Relaxed point defects in Sr3CaO4 (Pm-3m)

Each is one defect in a periodic cell, named by the atoms that it adds and removes. Nearby atoms may have rearranged, and its site needn't be the most stable one. Unless it was free, the lattice is the bulk crystal's, which may come from another functional.

One interstitial C atom (CCa8O32Sr24, charge -1, atomic moments summing to 0.5 μB), loosely relaxed in r2SCAN:
65
Lattice="10.1637 0 0 0 10.1637 0 0 0 10.1637" pbc="T T T"
Ca 5.12 0.037 0.008
Sr 2.53 2.524 0
Sr 7.685 2.533 0.005
Ca 0.033 5.119 0.007
Ca 5.091 5.095 0.003
Sr 2.535 7.679 0.006
C 0.042 0.04 1.875
Sr 2.585 0.001 2.518
O 5.124 0.017 2.483
Sr 7.652 0.036 2.527
Sr 0 2.583 2.517
O 2.552 2.553 2.535
Sr 5.093 2.561 2.522
O 7.619 2.578 2.547
O 0.021 5.122 2.483
Sr 2.564 5.094 2.522
O 5.101 5.098 2.526
Sr 7.641 5.102 2.526
O 2.579 7.62 2.547
Sr 5.103 7.637 2.525
O 7.647 7.646 2.529
Sr 0.037 7.65 2.528
O 0.064 0.063 3.22
O 2.686 0.011 5.101
Ca 5.092 0.019 5.08
O 7.604 0.009 5.098
Sr 2.543 2.54 5.065
O 5.1 2.583 5.063
Sr 7.65 2.558 5.067
O 0.015 2.702 5.097
Ca 0.023 5.089 5.079
O 2.581 5.098 5.063
Ca 5.095 5.091 5.074
O 7.605 5.1 5.066
O 0.014 7.617 5.101
Sr 2.564 7.644 5.068
O 5.103 7.61 5.065
Sr 7.635 7.631 5.058
Ca 10.14 10.118 5.32
O 5.113 0.016 7.51
O 0.019 5.111 7.511
O 0.026 0.023 7.582
Sr 2.617 0.016 7.604
Sr 7.581 0.01 7.59
Sr 0.016 2.613 7.599
O 2.557 2.557 7.609
Sr 5.092 2.562 7.616
O 7.634 2.551 7.611
Sr 2.565 5.093 7.616
O 5.098 5.095 7.564
Sr 7.635 5.088 7.619
Sr 0.012 7.577 7.595
O 2.554 7.633 7.612
Sr 5.09 7.631 7.619
O 7.631 7.629 7.601
Ca 10.08 10.086 9.881
O 2.802 0.021 10.061
O 5.112 2.591 10.147
O 0.026 2.798 10.057
O 2.588 5.105 10.147
O 10.154 7.517 10.054
O 7.521 10.151 10.053
O 7.567 5.09 10.151
O 5.094 7.569 10.15
Sr 7.63 7.626 10.154

One interstitial C atom (CCa8O32Sr24, charge +1, atomic moments summing to 0.6 μB), loosely relaxed in r2SCAN:
65
Lattice="10.1637 0 0 0 10.1637 0 0 0 10.1637" pbc="T T T"
C 0.066 0.038 1.922
Sr 2.718 0.014 2.524
O 5.131 0.018 2.504
Sr 7.536 0.012 2.53
O 2.534 2.534 2.529
O 7.669 2.532 2.527
Sr 5.102 2.583 2.519
Sr 0.019 2.736 2.533
O 0.018 5.109 2.513
Sr 2.596 5.096 2.513
O 5.102 5.099 2.512
Sr 7.605 5.095 2.523
Sr 0.015 7.479 2.533
Sr 5.099 7.617 2.519
O 2.53 7.656 2.532
O 7.665 7.653 2.524
O 0.088 0.056 3.145
O 2.678 0.014 5.078
Ca 5.077 0.015 5.108
O 7.67 0.013 5.073
Sr 2.556 2.543 5.072
O 0.015 2.638 5.072
O 5.101 2.582 5.052
Sr 7.634 2.557 5.069
Ca 0.018 5.07 5.119
O 2.533 5.1 5.053
Ca 5.089 5.093 5.085
O 7.656 5.098 5.058
Sr 2.564 7.643 5.074
O 5.104 7.621 5.054
Sr 7.63 7.627 5.066
O 0.017 7.716 5.075
Ca 10.116 10.128 5.353
O 0.018 0.025 7.563
Sr 2.621 0.01 7.606
O 5.106 0.014 7.558
Sr 7.556 0.01 7.581
O 2.541 2.547 7.611
O 7.645 2.545 7.607
Sr 0.014 2.607 7.599
Sr 5.089 2.572 7.601
O 0.013 5.102 7.608
Sr 2.575 5.09 7.603
O 5.095 5.095 7.579
Sr 7.614 5.09 7.606
Sr 0.014 7.576 7.602
O 2.539 7.636 7.613
Sr 5.089 7.619 7.605
O 7.647 7.637 7.605
Ca 10.053 10.133 9.777
O 2.762 0.017 10.109
Ca 5.108 0.021 10.12
O 7.611 0.019 10.089
O 0.007 2.61 10.145
O 5.1 2.58 10.144
Sr 7.628 2.561 10.148
Ca 0.03 5.057 10.102
O 2.509 5.101 10.143
Ca 5.101 5.09 10.14
O 7.648 5.103 10.148
O 5.099 7.569 10.145
Sr 7.619 7.636 10.143
O 0.004 7.746 10.145
Sr 2.553 2.533 10.151
Sr 2.558 7.664 10.154

One interstitial C atom (CCa8O32Sr24, charge +3, atomic moments summing to 0.7 μB), relaxed in r2SCAN:
65
Lattice="10.1637 0 0 0 10.1637 0 0 0 10.1637" pbc="T T T"
Ca 5.28 0.002 0.027
O 7.649 0.034 0.007
O 2.527 5.128 0.01
Sr 2.528 7.604 0.029
O 5.047 7.768 0.018
O 2.187 0.155 0.526
C 1.468 0.882 1.467
O 0.528 0.154 2.187
O 2.214 1.805 2.212
Sr 5.136 2.499 2.496
O 7.586 2.522 2.508
Sr 9.997 2.706 2.485
O 5.052 5.021 2.53
O 0.011 5.128 2.523
Sr 2.544 5.122 2.543
Sr 7.6 5.106 2.528
Sr 5.194 7.527 2.537
Sr 0.03 7.605 2.527
O 7.687 7.646 2.529
O 5.253 10.151 2.466
O 2.571 7.471 2.571
Sr 7.641 10.157 2.562
Sr 2.973 9.759 2.972
O 5.028 2.512 5.027
O 10.155 2.578 5.005
O 7.582 5.091 5.046
O 0.019 7.771 5.044
O 5.043 7.805 5.043
O 7.672 0.026 5.083
Sr 2.498 2.498 5.135
Sr 7.614 2.56 5.078
O 2.534 5.022 5.05
Ca 5.077 4.988 5.076
Ca 10.147 5.056 5.083
Sr 7.636 7.625 5.084
Ca 5.226 0.002 5.226
Sr 2.538 7.526 5.195
Ca 0.029 0.003 5.277
O 2.472 10.152 5.252
O 10.155 5.127 7.517
O 0.008 0.034 7.646
Sr 7.608 0.014 7.606
O 2.509 2.523 7.584
O 7.59 2.547 7.589
Sr 5.079 2.561 7.613
Sr 10.107 2.613 7.597
Sr 2.529 5.106 7.599
O 5.047 5.091 7.577
Sr 7.592 5.107 7.591
Sr 5.085 7.626 7.635
Sr 10.144 7.607 7.601
O 7.616 7.653 7.615
Sr 2.561 10.157 7.64
O 5.084 0.026 7.671
O 2.53 7.646 7.687
Sr 2.486 2.705 9.995
Ca 9.962 10.09 9.959
Sr 7.598 2.612 10.106
O 10.087 2.823 10.085
Ca 5.085 5.057 10.148
Ca 10.125 5.143 10.124
Sr 7.603 7.606 10.142
O 10.139 7.712 10.137
O 5.007 2.578 10.153
O 7.522 5.127 10.153

One interstitial Fe atom (Ca8FeO32Sr24, charge +2, atomic moments summing to 3.8 μB), loosely relaxed in r2SCAN:
65
Lattice="10.1637 0 0 0 10.1637 0 0 0 10.1637" pbc="T T T"
Ca 5.097 0.034 0.038
Sr 7.66 2.521 0.028
O 5.183 2.571 0.033
Sr 2.81 2.811 0.004
O 7.585 5.024 0.03
Ca 0.054 5.095 0.036
Ca 5.145 5.124 0.022
O 2.536 5.181 0.032
Sr 7.463 7.46 0.043
O 5.025 7.604 0.031
Sr 2.522 7.656 0.029
O 2.579 0.156 0.072
O 0.158 2.548 0.067
Fe 0.955 0.934 0.579
O 0.054 0.043 1.962
Sr 7.631 0.021 2.531
Sr 0.025 7.628 2.531
O 7.661 7.658 2.539
O 5.115 0.024 2.567
O 7.698 2.547 2.567
O 2.58 2.575 2.571
Sr 5.142 2.577 2.596
O 0.023 5.11 2.553
Sr 2.578 5.139 2.597
O 5.108 5.107 2.579
Sr 7.642 5.093 2.582
Sr 5.096 7.635 2.584
O 2.552 7.694 2.569
Sr 2.67 0.019 2.702
Sr 0.023 2.662 2.695
O 7.629 0.01 5.05
O 0.009 7.657 5.049
O 2.451 0.023 5.135
Ca 5.126 0.016 5.11
O 0.023 2.473 5.136
Sr 2.576 2.572 5.134
O 5.112 2.552 5.114
Sr 7.648 2.559 5.11
Ca 0.043 5.099 5.112
O 2.493 5.11 5.115
Ca 5.138 5.103 5.109
O 7.622 5.095 5.109
Sr 2.562 7.642 5.111
Sr 7.635 7.628 5.085
O 5.096 7.659 5.111
Ca 0.012 -0.001 5.274
Sr 7.484 0.027 7.528
Sr 0.029 7.484 7.529
O 5.027 0.02 7.584
Sr 5.123 2.569 7.632
O 0.017 5.023 7.585
Sr 2.57 5.122 7.631
O 5.099 5.101 7.649
Sr 7.639 5.07 7.641
Sr 5.071 7.635 7.642
O 10.093 10.093 7.586
Sr 2.532 0.037 7.656
Sr 0.039 2.528 7.66
O 7.672 2.531 7.662
O 2.576 2.575 7.692
O 2.534 7.669 7.661
O 7.678 7.679 7.706
Ca 9.491 9.492 9.715
O 10.105 7.405 10.127
O 7.406 10.108 10.129

One interstitial Fe atom (Ca8FeO32Sr24, charge +4, atomic moments summing to 3.7 μB), loosely relaxed in r2SCAN:
65
Lattice="10.1637 0 0 0 10.1637 0 0 0 10.1637" pbc="T T T"
O 5.154 2.463 0.001
Sr 7.636 2.556 0
O 7.628 5.061 0.009
Sr 2.553 7.631 0.003
O 5.071 7.643 0.005
O 2.003 0.092 0.165
O 0.205 2.273 0.153
Fe 1.097 1.19 1.256
O 2.15 2.273 2.279
O 5.172 0.002 2.441
O 0.232 0.153 2.424
Sr 5.146 2.533 2.535
O 7.572 2.549 2.543
O 5.055 5.049 2.522
Sr 2.534 5.125 2.536
O 0 5.194 2.467
Sr 7.579 5.158 2.548
Sr 0.015 7.644 2.549
O 2.562 7.575 2.55
Sr 5.144 7.582 2.547
O 7.662 7.666 2.526
Sr 7.64 0.006 2.554
Sr 2.84 9.918 2.824
Sr 9.898 2.894 2.874
O 7.641 0.015 5.054
Sr 2.53 2.528 5.132
O 5.049 2.545 5.052
O 2.549 5.045 5.055
Ca 5.057 5.056 5.051
O 7.687 5.069 5.066
O 0.022 7.642 5.057
Sr 2.566 7.57 5.139
Sr 7.626 7.619 5.082
O 5.083 7.69 5.068
Ca 0.026 0.008 5.199
O 10.16 2.534 5.185
Sr 7.571 2.553 5.153
Ca 10.145 5.178 5.188
Ca 5.163 10.138 5.184
O 2.542 10.155 5.164
Sr 10.162 7.551 7.545
O 10.139 10.126 7.534
Sr 7.574 10.153 7.546
Sr 2.551 0 7.626
O 5.07 0.012 7.64
Sr 0.01 2.547 7.633
O 2.557 2.546 7.592
Sr 5.139 2.556 7.59
O 0.023 5.06 7.629
Sr 2.57 5.138 7.588
Sr 7.627 5.085 7.621
Sr 5.093 7.619 7.617
O 7.643 7.636 7.631
O 7.659 2.528 7.662
O 5.086 5.075 7.669
O 2.537 7.657 7.658
Ca 9.857 9.798 9.754
Sr 2.804 2.809 9.945
Ca 5.157 5.165 10.128
Sr 7.578 7.558 10.148
O 10.136 7.563 10.12
O 7.626 10.139 10.133
Ca 0.006 5.239 10.159
O 2.506 5.154 10.159
Ca 5.315 10.15 10.155

One interstitial Fe atom (Ca8FeO32Sr24, atomic moments summing to 2.2 μB), loosely relaxed in r2SCAN:
65
Lattice="10.1637 0 0 0 10.1637 0 0 0 10.1637" pbc="T T T"
Ca 5.074 0.035 0.032
Sr 7.686 2.498 0.037
O 5.141 2.579 0.034
O 7.582 5.028 0.009
Ca 0.038 5.074 0.038
O 2.561 5.142 0.033
Ca 5.098 5.096 0.033
Sr 7.506 7.5 0.003
O 5.034 7.58 0.016
Sr 2.496 7.695 0.043
O 2.671 0.093 0.093
O 0.086 2.6 0.088
Sr 2.664 2.667 0.054
Fe 0.808 0.732 0.761
Sr 7.691 0.037 2.498
Sr 0.033 7.69 2.487
O 7.654 7.659 2.516
O 5.146 0.035 2.58
O 0.089 0.089 2.626
O 2.648 2.65 2.647
Sr 5.151 2.588 2.587
O 7.689 2.575 2.574
O 0.034 5.137 2.558
O 5.125 5.126 2.566
Sr 7.66 5.107 2.553
Sr 2.584 5.155 2.583
O 2.572 7.69 2.579
Sr 5.1 7.657 2.559
Sr 2.673 0.055 2.672
Sr 0.056 2.656 2.656
O 7.576 0.012 5.029
O 0.016 7.577 5.022
Ca 0.037 0.039 5.074
O 2.559 0.032 5.144
Ca 5.098 0.034 5.096
O 0.034 2.563 5.138
O 5.125 2.57 5.127
Sr 7.659 2.555 5.106
Ca 0.039 5.095 5.094
O 2.558 5.123 5.124
Ca 5.117 5.113 5.112
O 7.63 5.094 5.091
O 5.099 7.627 5.097
Sr 7.64 7.633 5.056
Sr 2.56 7.655 5.109
Sr 2.585 2.583 5.152
O 10.084 10.08 7.394
Sr 7.505 0.003 7.499
Sr 10.16 7.498 7.496
O 5.034 0.015 7.58
O 0.009 5.023 7.58
O 5.092 5.096 7.626
Sr 7.631 5.057 7.63
Sr 5.051 7.635 7.637
O 7.626 7.632 7.632
Sr 2.498 0.043 7.695
Sr 0.04 2.49 7.69
O 7.66 2.516 7.659
O 2.576 2.579 7.689
Sr 5.106 2.559 7.658
Sr 2.553 5.11 7.657
O 2.509 7.662 7.661
Ca 9.602 9.607 9.606
O 10.08 7.391 10.074
O 7.4 10.091 10.091

One interstitial Fe atom (Ca8FeO32Sr24, charge -2), loosely relaxed in r2SCAN:
65
Lattice="10.1637 0 0 0 10.1637 0 0 0 10.1637" pbc="T T T"
O 5.069 2.603 0.019
Sr 7.65 2.56 0.01
O 2.54 5.134 0.045
Ca 5.034 5.08 0.031
O 5.03 7.59 0.016
Ca 5.086 0.041 0.068
Sr 2.444 2.517 0.087
Ca 0.072 5.158 0.08
Sr 2.463 7.728 0.083
O 2.804 0.052 0.156
Fe 1.005 0.105 1.015
Sr 0.086 2.518 2.442
Sr 7.761 0.037 2.474
O 7.681 2.577 2.546
O 0.047 5.134 2.537
Sr 7.678 5.104 2.522
O 7.674 7.649 2.513
Sr 0.084 7.73 2.461
O 5.242 0.031 2.57
Sr 5.137 2.574 2.552
Sr 2.584 5.104 2.582
O 5.134 5.111 2.592
Sr 5.126 7.647 2.556
O 2.664 2.628 2.663
O 2.651 7.586 2.652
Sr 2.771 0.015 2.764
O 0.159 0.056 2.813
Ca 0.021 5.082 5.038
O 0.018 7.587 5.026
Sr 7.652 7.642 5.04
Ca 0.07 0.047 5.087
Ca 5.128 0.026 5.128
O 7.57 0.017 5.05
O 0.023 2.605 5.067
Sr 2.555 2.573 5.136
O 5.116 2.559 5.114
Sr 7.665 2.554 5.062
O 2.607 5.11 5.131
Ca 5.1 5.092 5.106
O 7.599 5.098 5.067
Sr 2.557 7.642 5.126
O 5.108 7.648 5.106
O 2.578 0.029 5.237
O 0.002 5.088 7.411
O 10.103 10.153 7.413
Sr 7.531 0.013 7.529
Sr 10.149 7.553 7.516
O 5.052 0.017 7.567
O 7.615 2.539 7.617
Sr 0.008 2.566 7.649
O 5.075 5.098 7.591
Sr 7.632 5.079 7.625
O 7.591 7.632 7.591
O 2.542 2.575 7.681
Sr 5.06 2.556 7.665
Sr 2.529 5.102 7.678
O 2.514 7.649 7.673
Sr 5.041 7.642 7.652
Sr 2.478 0.036 7.755
Ca 9.671 9.761 9.671
O 10.007 7.402 9.998
O 10.069 2.986 10.069
Sr 7.522 7.553 10.148
O 7.412 10.149 10.099
O 7.417 5.087 10.16

One interstitial Fe atom (Ca8FeO32Sr24, charge -1, atomic moments summing to 1.3 μB), loosely relaxed in r2SCAN:
65
Lattice="10.1637 0 0 0 10.1637 0 0 0 10.1637" pbc="T T T"
O 5.058 2.598 0.019
Sr 7.652 2.569 0.002
O 2.545 5.132 0.041
Ca 5.045 5.073 0.028
O 5.023 7.61 0.014
Ca 5.089 0.039 0.053
Sr 2.471 2.562 0.067
Ca 0.057 5.161 0.059
Sr 2.497 7.684 0.078
O 2.766 0.043 0.15
Fe 1.059 0.122 1.061
Sr 7.736 0.032 2.483
Sr 0.067 2.562 2.468
O 7.683 2.569 2.538
O 0.044 5.132 2.542
Sr 7.666 5.097 2.528
O 7.682 7.648 2.512
Sr 0.076 7.682 2.497
O 5.235 0.028 2.568
O 2.648 2.613 2.648
Sr 5.142 2.579 2.554
Sr 2.591 5.106 2.589
O 5.13 5.108 2.582
O 2.643 7.602 2.643
Sr 5.134 7.634 2.559
O 0.151 0.041 2.766
Sr 2.816 0.011 2.814
O 7.583 0.02 5.044
Ca 0.023 5.075 5.045
O 0.018 7.603 5.022
Sr 7.647 7.641 5.047
Ca 0.054 0.045 5.088
Ca 5.142 0.031 5.144
O 0.022 2.591 5.057
Sr 2.557 2.579 5.142
O 5.111 2.552 5.109
Sr 7.661 2.563 5.063
O 2.595 5.108 5.127
Ca 5.106 5.095 5.108
O 7.6 5.102 5.067
Sr 2.561 7.633 5.134
O 5.105 7.66 5.102
O 2.573 0.028 5.233
O 10.16 5.088 7.427
O 10.101 10.156 7.413
Sr 7.517 0.022 7.515
Sr 10.153 7.543 7.506
O 5.046 0.02 7.581
O 7.616 2.54 7.616
Sr 0.002 2.571 7.649
O 5.07 5.103 7.588
Sr 7.62 5.079 7.619
Sr 5.047 7.641 7.644
O 7.604 7.644 7.605
Sr 2.485 0.034 7.734
O 2.539 2.569 7.683
Sr 5.062 2.564 7.66
Sr 2.53 5.099 7.665
O 2.512 7.65 7.683
Ca 9.625 9.733 9.623
O 10.028 7.443 10.026
O 10.092 2.973 10.09
O 7.415 10.157 10.098
O 7.433 5.089 10.158
Sr 7.508 7.543 10.153

One interstitial Fe atom (Ca8FeO32Sr24, charge +1, atomic moments summing to 2.9 μB), loosely relaxed in r2SCAN:
65
Lattice="10.1637 0 0 0 10.1637 0 0 0 10.1637" pbc="T T T"
Sr 7.681 2.523 0.042
O 5.215 2.562 0.035
Sr 2.84 2.839 0.016
O 7.567 5.036 0.025
Ca 5.147 5.135 0.032
O 2.544 5.213 0.04
Sr 7.488 7.482 0.028
O 5.039 7.58 0.03
Sr 2.528 7.678 0.038
Ca 5.092 0.041 0.062
O 2.665 0.127 0.082
O 0.131 2.661 0.084
Ca 0.055 5.092 0.061
Fe 1.038 1.034 0.398
O 0.03 0.023 1.964
Sr 7.644 0.018 2.533
Sr 0.018 7.637 2.532
O 7.648 7.647 2.541
Sr 2.594 0.045 2.648
O 5.1 0.019 2.561
O 7.694 2.543 2.583
Sr 0.049 2.587 2.649
O 2.621 2.616 2.612
Sr 5.143 2.568 2.602
O 0.022 5.094 2.558
Sr 2.572 5.139 2.608
O 5.109 5.106 2.564
Sr 7.648 5.083 2.578
Sr 5.085 7.642 2.584
O 2.546 7.69 2.58
O 0 7.64 5.049
O 2.447 0.023 5.133
Ca 5.098 0.024 5.108
O 0.025 2.473 5.137
O 5.115 2.545 5.117
Sr 7.656 2.543 5.121
Sr 2.574 2.566 5.137
Ca 0.043 5.081 5.111
O 2.501 5.111 5.123
Ca 5.131 5.109 5.111
O 7.605 5.08 5.103
O 5.086 7.64 5.106
Sr 7.626 7.617 5.089
Sr 2.551 7.651 5.119
O 7.609 10.162 5.052
Ca 0.001 10.157 5.267
Sr 10.161 7.499 7.548
O 10.045 10.043 7.526
O 5.025 0.012 7.553
Sr 5.124 2.556 7.631
O 0.014 5.019 7.552
Sr 2.561 5.123 7.636
O 5.094 5.092 7.622
Sr 7.64 5.052 7.637
Sr 5.053 7.635 7.64
Sr 7.504 10.159 7.551
Sr 2.507 0.044 7.695
Sr 0.045 2.5 7.699
O 7.67 2.516 7.67
O 2.59 2.589 7.681
O 7.628 7.626 7.676
O 2.517 7.668 7.667
Ca 9.58 9.579 9.854
O 10.108 7.41 10.123
O 7.409 10.105 10.127

One interstitial Fe atom (Ca8FeO32Sr24, charge +3, atomic moments summing to 4.7 μB), loosely relaxed in r2SCAN:
65
Lattice="10.1637 0 0 0 10.1637 0 0 0 10.1637" pbc="T T T"
Ca 5.214 0.016 0.005
Sr 7.655 2.551 0.012
O 7.616 5.069 0.005
Ca 0.023 5.214 0.012
O 5.07 7.618 0.014
Sr 2.553 7.656 0.004
O 2.325 0.139 0.125
O 0.141 2.307 0.119
Fe 1.216 1.209 1.188
O 0.128 0.122 2.254
O 2.309 2.303 2.302
Sr 7.655 0.014 2.549
Sr 5.11 2.525 2.531
O 5.048 5.047 2.53
Sr 2.527 5.105 2.53
Sr 7.578 5.14 2.546
O 10.146 5.163 2.517
O 7.658 7.656 2.535
O 5.166 10.147 2.515
O 7.573 2.559 2.557
O 2.561 7.568 2.552
Sr 5.142 7.575 2.556
Sr 0.015 7.653 2.55
Sr 9.936 2.807 2.807
Sr 2.811 9.929 2.819
O 7.613 0.007 5.069
Sr 2.534 2.532 5.101
O 5.056 2.51 5.054
Sr 7.586 2.551 5.138
O 2.482 5.055 5.053
Ca 5.1 5.078 5.07
O 7.605 5.074 5.07
O 0.01 7.622 5.07
Sr 2.558 7.582 5.132
O 5.078 7.637 5.078
Sr 7.626 7.619 5.088
Ca 0.009 0.005 5.239
O 10.153 2.489 5.16
Ca 0.003 5.16 5.161
Ca 5.17 10.149 5.151
O 2.469 10.154 5.166
O 5.07 0.01 7.628
O 2.564 2.56 7.563
Sr 5.145 2.553 7.577
O 0.009 5.068 7.634
Sr 2.554 5.141 7.576
Sr 7.624 5.086 7.616
Sr 5.087 7.624 7.624
O 7.633 7.632 7.633
Sr 10.156 7.569 7.574
O 2.535 7.655 7.648
O 10.131 10.13 7.587
Sr 7.571 10.155 7.573
Sr 2.554 0.012 7.656
O 7.661 2.533 7.655
Sr 0.017 2.551 7.651
O 5.074 5.075 7.667
Sr 2.823 2.826 9.921
Ca 9.846 9.845 9.867
Ca 5.176 5.163 10.147
O 10.132 7.572 10.132
O 7.574 10.132 10.132
O 5.169 2.488 10.155
O 2.479 5.169 10.153
Sr 7.572 7.571 10.156

One interstitial S atom (Ca8O32SSr24, charge -2), loosely relaxed in r2SCAN:
65
Lattice="10.1637 0 0 0 10.1637 0 0 0 10.1637" pbc="T T T"
Sr 2.55 2.542 0.046
Sr 7.753 2.563 0.027
O 2.594 5.12 0.048
Ca 5.055 5.055 0.035
O 7.419 5.056 0.03
O 5.059 7.379 0.041
Sr 7.457 7.46 0.043
Sr 2.544 7.766 0.031
O 5.132 2.61 0.056
Ca 5.257 0.221 0.222
Ca 0.178 5.226 0.184
S 0.677 0.544 0.58
Sr 0.051 2.506 2.508
O 7.63 7.63 2.535
Sr 0.03 7.768 2.546
Sr 2.566 0.043 2.557
Sr 7.749 0.025 2.564
O 5.131 0.058 2.611
O 2.627 2.619 2.622
Sr 5.135 2.612 2.609
O 7.67 2.561 2.56
O 0.049 5.123 2.599
Sr 2.586 5.131 2.592
O 5.115 5.121 2.628
Sr 7.67 5.086 2.56
O 2.565 7.668 2.569
Sr 5.087 7.659 2.559
O 10.05 10.074 3.193
Ca 5.059 0.033 5.059
O 7.406 0.035 5.058
O 2.598 0.051 5.123
O 0.052 2.601 5.125
Sr 2.592 2.599 5.134
O 5.116 2.634 5.119
Sr 7.67 2.559 5.086
Ca 0.036 5.051 5.051
O 2.616 5.117 5.115
Ca 5.115 5.125 5.122
O 7.588 5.101 5.098
O 0.03 7.404 5.054
O 5.096 7.588 5.104
Sr 2.556 7.663 5.092
Sr 7.66 7.667 5.061
Ca 0.196 0.197 5.232
O 5.059 0.044 7.382
O 0.027 5.053 7.415
O 10.063 10.079 7.422
Sr 7.456 0.045 7.458
Sr 0.038 7.458 7.458
O 7.632 2.539 7.633
O 5.097 5.106 7.586
O 2.526 7.63 7.63
O 2.563 2.568 7.67
Sr 5.085 2.56 7.659
Sr 2.557 5.091 7.666
Sr 7.655 5.066 7.657
Sr 5.052 7.682 7.68
O 7.661 7.671 7.669
Sr 2.55 0.03 7.761
Sr 0.029 2.551 7.761
Ca 9.41 9.416 9.412
O 3.257 10.031 10.026
O 10.069 3.173 10.082
O 10.06 7.42 10.072
O 7.439 10.087 10.083

One interstitial S atom (Ca8O32SSr24), loosely relaxed in r2SCAN:
65
Lattice="10.1637 0 0 0 10.1637 0 0 0 10.1637" pbc="T T T"
Ca 5.116 0.046 -0.001
O 5.09 2.603 0.003
Ca 0.094 5.138 0.012
O 2.553 5.128 0.02
Ca 5.056 5.07 0.002
O 5.053 7.586 -0.001
Sr 2.528 7.724 0.037
Sr 2.476 2.48 0.066
S 0.471 0.154 1.596
O 5.229 0.027 2.483
Sr 7.628 0.026 2.5
Sr 5.143 2.604 2.53
O 7.687 2.565 2.528
Sr 2.601 5.107 2.549
Sr 7.643 5.102 2.534
O 0.039 5.157 2.538
Sr 5.133 7.614 2.541
O 7.677 7.646 2.512
O 2.619 2.581 2.609
Sr 0.038 2.703 2.569
O 5.12 5.111 2.555
Sr 0.042 7.62 2.551
O 2.602 7.654 2.579
Sr 2.885 0.022 2.696
O 10.001 0.045 3.129
O 2.592 0.022 5.135
Ca 5.136 0.026 5.132
O 7.527 0.016 5.06
O 0.029 2.65 5.1
Sr 2.573 2.583 5.116
O 5.109 2.57 5.079
Sr 7.65 2.559 5.068
Ca 0.04 5.087 5.09
O 2.575 5.108 5.094
Ca 5.108 5.09 5.093
O 7.591 5.1 5.069
O 0.028 7.602 5.055
Sr 2.579 7.625 5.095
O 5.107 7.648 5.078
Sr 7.644 7.636 5.054
Ca 0.095 0.039 5.266
O 0.001 0.018 7.497
O 5.086 0.012 7.511
Sr 7.507 0.036 7.501
O 0.015 5.092 7.483
Sr 0.027 7.504 7.504
O 7.633 2.545 7.611
Sr 0.017 2.611 7.644
Sr 5.077 2.569 7.645
O 5.092 5.095 7.567
Sr 7.625 5.08 7.615
O 2.539 7.639 7.636
Sr 5.07 7.617 7.631
O 7.655 7.667 7.62
Sr 2.595 0.021 7.653
O 2.548 2.553 7.656
Sr 2.567 5.084 7.657
Ca 9.669 9.719 9.571
O 10.083 7.512 10.027
O 2.856 0.02 10.1
O 10.141 2.908 10.094
O 7.52 10.123 10.052
Sr 7.674 2.567 10.154
O 7.475 5.072 10.155
Sr 7.521 7.516 10.154

One interstitial S atom (Ca8O32SSr24, charge +2), loosely relaxed in r2SCAN:
65
Lattice="10.1637 0 0 0 10.1637 0 0 0 10.1637" pbc="T T T"
Ca 5.193 0.032 0.029
O 5.071 2.532 0.032
Sr 7.667 2.572 0.009
O 2.623 5.133 0.047
Ca 5.091 5.052 0.023
O 7.488 5.074 0.017
Ca 10.16 5.146 0.002
Sr 2.541 7.565 0.044
O 5.026 7.711 0.028
Sr 2.58 2.727 0.073
Sr 7.463 7.481 0.052
O 2.27 10.097 0.23
S 0.875 0.626 0.795
O 0.243 10.09 2.156
O 5.181 0.022 2.541
Sr 7.643 0.014 2.535
O 7.724 2.525 2.547
Sr 0.042 7.567 2.539
O 7.676 7.652 2.548
O 2.64 2.588 2.643
Sr 5.156 2.586 2.577
Sr 0.072 2.709 2.56
O 0.045 5.128 2.616
Sr 2.617 5.126 2.62
O 5.129 5.111 2.585
Sr 7.641 5.079 2.572
Sr 5.11 7.626 2.581
O 2.579 7.694 2.584
Sr 2.787 0.039 2.79
O 7.644 0.017 5.036
O 0.027 7.72 5.024
Ca 5.132 0.028 5.133
O 0.033 2.516 5.066
O 5.116 2.508 5.116
Sr 7.658 2.569 5.08
Ca 0.025 5.045 5.086
O 2.582 5.112 5.129
Ca 5.121 5.089 5.119
O 7.62 5.105 5.098
Sr 2.579 7.626 5.114
Sr 7.65 7.634 5.083
O 5.113 7.706 5.114
Ca 0.024 0.033 5.218
O 2.536 0.022 5.183
Sr 2.575 2.586 5.16
Sr 7.475 0.062 7.48
O 0.016 5.07 7.481
Sr 0.047 7.479 7.466
O 10.133 10.145 7.474
Sr 2.535 0.015 7.645
O 5.032 0.018 7.641
O 7.631 2.544 7.631
Sr 2.57 5.083 7.641
O 5.099 5.105 7.612
Sr 7.628 5.075 7.628
Sr 5.08 7.633 7.649
O 2.546 2.528 7.729
Sr 0.007 2.572 7.674
Sr 5.08 2.57 7.655
O 2.544 7.654 7.678
O 7.718 7.729 7.724
Ca 9.455 9.47 9.477
O 10.121 2.954 10.127
O 10.121 7.468 10.118
O 7.453 10.15 10.139
